Relaxed crystal structures

KIrTe2 (P-3m1), relaxed in r2SCAN:
{"group": "P-3m1", "cell": {"a": 4.111, "c": 7.719}, "sites": [["Ir", "1a", 0, 0, 0], ["K", "1b", 0, 0, 0.5], ["Te", "2d", "1/3", "2/3", 0.1669]]}
